Relaxed point defects in La4Zn3Sb8 (I-42m)

Each is one defect in a periodic cell, named by the atoms that it adds and removes. Nearby atoms may have rearranged, and its site needn't be the most stable one. Unless it was free, the lattice is the bulk crystal's, which may come from another functional.

One La vacancy (La15Sb32Zn12), relaxed in r2SCAN+rVV10:
59
Lattice="-3.1221 -3.1221 10.4976 3.1221 -15.6106 10.4976 15.6106 -34.3432 31.4928" pbc="T T T"
Sb -0.015 -3.124 5.254
La 1.584 -7.817 7.773
Sb 1.572 -10.942 8.951
Zn 3.207 -15.513 10.618
Zn 3.174 -12.574 10.567
La 1.597 -10.94 13.224
La -1.587 -7.817 13.237
Sb 6.246 -18.728 15.734
Sb 3.154 -15.576 15.702
Sb 6.205 -15.575 15.675
Sb -0.008 -12.485 15.739
Sb 3.158 -12.527 15.684
Sb 0.005 -9.369 15.739
La 4.694 -17.173 18.234
La 1.557 -14.031 18.237
La 7.792 -20.271 18.266
Sb 7.822 -23.384 19.363
Sb 1.573 -17.157 19.355
Sb 4.675 -20.281 19.464
Zn 6.319 -24.983 21.016
Zn 9.306 -24.999 20.996
Zn 6.25 -21.872 21.002
Zn 3.038 -18.666 21.066
Sb 7.824 -26.611 22.587
Sb 4.666 -23.413 22.581
Sb 1.546 -20.32 22.592
La 10.928 -26.541 23.736
La 7.785 -23.457 23.742
La 4.674 -20.258 23.714
Sb 9.337 -28.126 26.178
Sb 6.232 -21.863 26.238
Sb 6.238 -24.991 26.264
Sb 9.372 -24.99 26.256
La 10.898 -29.645 28.725
La 7.822 -26.566 28.741
Sb 10.938 -32.761 29.813
Sb 7.798 -29.666 29.908
Zn 9.387 -34.263 31.51
Zn 12.45 -34.282 31.501
Zn 9.362 -31.28 31.483
Sb 14.018 -39.033 33.058
Sb 10.932 -35.929 33.076
Sb 7.748 -32.761 33.078
La 14.083 -35.868 34.219
La 10.898 -32.812 34.232
Sb 15.613 -43.706 36.747
Sb 12.494 -37.474 36.736
Sb 12.473 -34.358 36.748
Sb 15.604 -40.58 36.764
Sb 9.366 -34.357 36.762
La 14.027 -39.008 39.291
La 10.951 -35.934 39.276
Sb 14.068 -42.162 40.368
Sb 10.925 -39.026 40.467
Zn 12.491 -43.708 41.985
Zn 15.608 -43.72 41.991
Zn 12.537 -40.61 42.002
Sb 17.129 -48.404 43.591
Sb 14.051 -45.3 43.564

One Zn vacancy (La16Sb32Zn11), relaxed in r2SCAN+rVV10:
59
Lattice="-3.1221 -3.1221 10.4976 3.1221 -15.6106 10.4976 15.6106 -34.3432 31.4928" pbc="T T T"
Sb -0.008 -3.119 5.25
La 1.568 -7.825 7.757
Sb 1.547 -10.952 8.916
Zn 3.122 -12.584 10.498
Zn 3.121 -9.403 10.494
La 4.644 -14.095 13.176
La 1.562 -10.935 13.236
La -1.563 -7.795 13.247
Sb 3.137 -15.604 15.742
Sb 6.239 -15.612 15.733
Sb -0.008 -12.487 15.745
Sb 3.122 -12.496 15.732
Sb -0.002 -9.371 15.748
Sb 6.257 -18.735 15.751
La 1.556 -14.06 18.248
La 7.804 -20.296 18.266
La 4.684 -17.175 18.257
Sb 7.809 -23.418 19.416
Sb 4.666 -20.301 19.417
Sb 1.589 -17.145 19.407
Zn 9.367 -24.978 21.004
Zn 6.244 -21.849 20.997
Zn 3.034 -18.733 20.997
Zn 6.244 -18.732 20.992
Sb 7.816 -26.56 22.577
Sb 4.678 -23.417 22.572
Sb 1.59 -20.322 22.583
La 10.941 -26.513 23.748
La 7.795 -23.431 23.744
La 4.691 -20.291 23.737
Sb 9.352 -28.104 26.218
Sb 12.487 -28.102 26.241
Sb 6.235 -24.981 26.247
La 10.909 -29.645 28.738
La 7.804 -26.537 28.745
Sb 10.947 -32.772 29.915
Sb 7.802 -29.661 29.91
Zn 12.583 -34.343 31.492
Zn 9.367 -31.226 31.495
Sb 14.038 -39.003 33.075
Sb 10.946 -35.914 33.067
Sb 7.79 -32.775 33.07
La 14.098 -35.855 34.182
La 10.93 -32.785 34.23
Sb 12.487 -40.584 36.749
Sb 9.366 -37.469 36.75
Sb 12.504 -37.456 36.724
Sb 12.487 -34.352 36.737
Sb 15.599 -40.571 36.772
Sb 9.385 -34.35 36.764
La 14.002 -38.977 39.303
La 10.974 -35.956 39.299
Sb 14.058 -42.126 40.406
Sb 10.903 -39.054 40.4
Zn 12.487 -43.676 41.987
Zn 15.604 -43.711 41.984
Zn 12.489 -40.491 41.991
Sb 17.146 -48.369 43.577
Sb 14.047 -45.27 43.574

One Sb vacancy (La16Sb31Zn12), relaxed in r2SCAN+rVV10:
59
Lattice="-3.1221 -3.1221 10.4976 3.1221 -15.6106 10.4976 15.6106 -34.3432 31.4928" pbc="T T T"
La 1.574 -7.821 7.743
Sb 1.537 -10.963 8.943
Zn 3.141 -12.531 10.497
Zn 0.007 -9.357 10.505
La 1.585 -10.913 13.244
La -1.581 -7.816 13.245
La 4.704 -14.031 13.287
Sb 6.247 -18.728 15.722
Sb 3.13 -18.635 15.743
Sb 6.207 -15.622 15.748
Sb -0.002 -12.48 15.721
Sb 0 -9.375 15.738
Sb 3.112 -12.583 15.75
La 7.787 -20.285 18.238
La 4.748 -17.238 18.238
La 1.495 -13.991 18.23
Sb 1.603 -17.132 19.349
Sb 7.827 -23.391 19.407
Sb 4.65 -20.321 19.443
Zn 6.246 -24.969 20.989
Zn 6.248 -21.869 20.998
Zn 0.021 -18.709 20.969
Zn 3.09 -18.709 20.995
Sb 7.832 -26.569 22.557
Sb 4.67 -23.404 22.594
Sb 1.556 -20.271 22.63
La 7.791 -23.448 23.745
La 4.709 -20.27 23.743
La 10.945 -26.509 23.759
Sb 9.37 -28.094 26.249
Sb 9.363 -24.977 26.245
Sb 6.242 -21.893 26.237
Sb 6.239 -25.022 26.255
La 10.915 -29.639 28.742
La 7.822 -26.559 28.742
Sb 7.765 -29.704 29.844
Sb 10.972 -32.761 29.934
Zn 12.505 -34.351 31.514
Zn 9.371 -34.342 31.488
Zn 9.345 -31.201 31.472
Zn 6.254 -28.125 31.468
Zn 9.339 -28.125 31.467
Sb 14.023 -39.015 33.054
Sb 10.94 -35.928 33.082
Sb 7.782 -32.75 33.062
La 10.902 -32.792 34.237
La 14.032 -35.919 34.267
Sb 15.607 -43.67 36.744
Sb 12.493 -37.469 36.732
Sb 15.613 -40.548 36.756
Sb 9.37 -34.342 36.751
La 14.029 -39.008 39.231
La 10.947 -35.93 39.226
Sb 14.065 -42.116 40.438
Sb 10.909 -39.043 40.41
Zn 12.49 -40.558 42.015
Sb 17.186 -48.404 43.623
Sb 14.056 -45.282 43.563
Sb 15.651 -49.948 47.231
